Relaxed structures: Ti(0001) on Sr-ended SrHfO3(010) (orthorhombic perovskite structure)

The metal film is strained to fit the substrate, and the learned potential PET-MAD placed it. DFT then relaxed the substrate's upper half and the film's two nearest planes, with the rest of the film rigid.

The strained film alone (56 Ti atoms), relaxed in r2SCAN+rVV10:
56
Lattice="5.7537 0 0 0 17.3432 0 0 0 27.1646" pbc="T T F"
Ti 5.534 2.459 14.52
Ti 0.176 7.415 14.536
Ti 5.103 14.824 14.49
Ti 2.669 2.475 14.558
Ti 4.241 4.905 14.57
Ti 3.054 7.412 14.578
Ti 1.77 9.854 14.615
Ti 4.649 9.851 14.564
Ti 0.535 12.361 14.625
Ti 3.434 12.36 14.598
Ti 2.227 14.833 14.585
Ti 3.811 17.258 14.605
Ti 1.356 4.885 14.655
Ti 0.917 17.28 14.651
Ti 1.309 1.649 16.738
Ti 4.204 1.607 16.736
Ti 3.797 14.008 16.741
Ti 0.013 4.064 16.817
Ti 2.933 4.089 16.799
Ti 1.696 6.582 16.764
Ti 4.59 6.553 16.751
Ti 0.429 9.026 16.783
Ti 3.333 9.045 16.786
Ti 2.082 11.525 16.781
Ti 4.955 11.477 16.783
Ti 0.883 14.023 16.768
Ti 5.341 16.428 16.8
Ti 2.49 16.473 16.813
Ti 2.479 2.388 19.214
Ti 5.356 2.388 19.214
Ti 1.246 4.865 19.214
Ti 4.123 4.865 19.214
Ti 0.013 7.343 19.214
Ti 2.89 7.343 19.214
Ti 1.657 9.821 19.214
Ti 4.534 9.821 19.214
Ti 0.424 12.298 19.214
Ti 3.301 12.298 19.214
Ti 2.068 14.776 19.214
Ti 4.944 14.776 19.214
Ti 0.835 17.253 19.214
Ti 3.712 17.253 19.214
Ti 0.972 1.562 21.527
Ti 3.849 1.562 21.527
Ti 2.616 4.039 21.527
Ti 5.492 4.039 21.527
Ti 1.383 6.517 21.527
Ti 4.26 6.517 21.527
Ti 0.15 8.995 21.527
Ti 3.027 8.995 21.527
Ti 1.794 11.472 21.527
Ti 4.67 11.472 21.527
Ti 0.561 13.95 21.527
Ti 3.438 13.95 21.527
Ti 2.205 16.427 21.527
Ti 5.082 16.427 21.527

The substrate's slab alone (12 Hf, 36 O and 12 Sr atoms), relaxed in r2SCAN+rVV10:
60
Lattice="5.7537 0 0 0 17.3432 0 0 0 27.1646" pbc="T T F"
O 1.549 1.549 5.503
O 1.328 4.439 5.5
O 1.549 7.33 5.503
O 1.328 10.22 5.5
O 1.549 13.111 5.503
O 1.328 16.001 5.5
Hf 0.057 2.867 5.801
Hf 2.821 5.758 5.801
Hf 0.057 8.648 5.801
Hf 2.821 11.539 5.801
Hf 0.057 14.429 5.801
Hf 2.821 17.32 5.801
O 4.392 1.367 6.042
O 4.238 4.258 6.043
O 4.392 7.149 6.042
O 4.238 10.039 6.043
O 4.392 12.93 6.042
O 4.238 15.82 6.043
O 2.471 0.087 7.725
Sr 2.909 2.738 7.725
O 0.405 2.977 7.725
Sr 5.721 5.629 7.725
O 2.471 5.868 7.725
Sr 2.909 8.519 7.725
O 0.405 8.758 7.725
Sr 5.721 11.41 7.725
O 2.471 11.649 7.725
Sr 2.909 14.3 7.725
O 0.405 14.539 7.725
Sr 5.721 17.191 7.725
O 4.568 1.202 9.552
O 4.065 4.093 9.552
O 4.568 6.984 9.552
O 4.065 9.874 9.552
O 4.568 12.765 9.552
O 4.065 15.655 9.552
Hf 2.861 0.028 9.819
Hf 0.018 2.92 9.819
Hf 2.861 5.809 9.819
Hf 0.018 8.701 9.819
Hf 2.861 11.59 9.819
Hf 0.018 14.482 9.819
O 1.714 1.733 10.037
O 1.167 4.623 10.038
O 1.714 7.514 10.037
O 1.167 10.404 10.038
O 1.714 13.295 10.037
O 1.167 16.185 10.038
Sr 5.637 0.222 11.658
Sr 2.996 3.112 11.658
Sr 5.637 6.003 11.658
Sr 2.996 8.893 11.658
Sr 5.637 11.784 11.658
Sr 2.996 14.674 11.658
O 5.417 2.755 11.81
O 3.22 5.645 11.81
O 5.417 8.536 11.81
O 3.22 11.426 11.81
O 5.417 14.317 11.81
O 3.22 17.207 11.81

The strained film alone (56 Ti atoms), relaxed in r2SCAN+rVV10:
56
Lattice="5.7537 0 0 0 17.3432 0 0 0 27.1646" pbc="T T F"
Ti 0.519 0.573 14.037
Ti 3.396 0.573 14.037
Ti 2.163 3.051 14.037
Ti 5.04 3.051 14.037
Ti 0.93 5.528 14.037
Ti 3.807 5.528 14.037
Ti 2.574 8.006 14.037
Ti 5.451 8.006 14.037
Ti 1.341 10.484 14.037
Ti 4.218 10.484 14.037
Ti 0.108 12.961 14.037
Ti 2.985 12.961 14.037
Ti 1.752 15.439 14.037
Ti 4.629 15.439 14.037
Ti 0.836 2.234 16.228
Ti 3.713 2.234 16.228
Ti 2.48 4.712 16.228
Ti 5.357 4.712 16.228
Ti 1.247 7.19 16.228
Ti 4.124 7.19 16.228
Ti 0.014 9.667 16.228
Ti 2.891 9.667 16.228
Ti 1.658 12.145 16.228
Ti 4.535 12.145 16.228
Ti 0.425 14.622 16.228
Ti 3.302 14.622 16.228
Ti 2.069 17.1 16.228
Ti 4.946 17.1 16.228
Ti 0.388 0.526 18.663
Ti 3.265 0.526 18.663
Ti 2.032 3.003 18.663
Ti 4.909 3.003 18.663
Ti 0.799 5.481 18.663
Ti 3.676 5.481 18.663
Ti 2.443 7.958 18.663
Ti 5.32 7.958 18.663
Ti 1.21 10.436 18.663
Ti 4.087 10.436 18.663
Ti 2.854 12.914 18.663
Ti 5.731 12.914 18.663
Ti 1.621 15.391 18.663
Ti 4.498 15.391 18.663
Ti 0.525 2.177 20.976
Ti 3.402 2.177 20.976
Ti 2.169 4.655 20.976
Ti 5.046 4.655 20.976
Ti 0.936 7.133 20.976
Ti 3.813 7.133 20.976
Ti 2.58 9.61 20.976
Ti 5.457 9.61 20.976
Ti 1.347 12.088 20.976
Ti 4.224 12.088 20.976
Ti 0.114 14.565 20.976
Ti 2.991 14.565 20.976
Ti 1.758 17.043 20.976
Ti 4.635 17.043 20.976
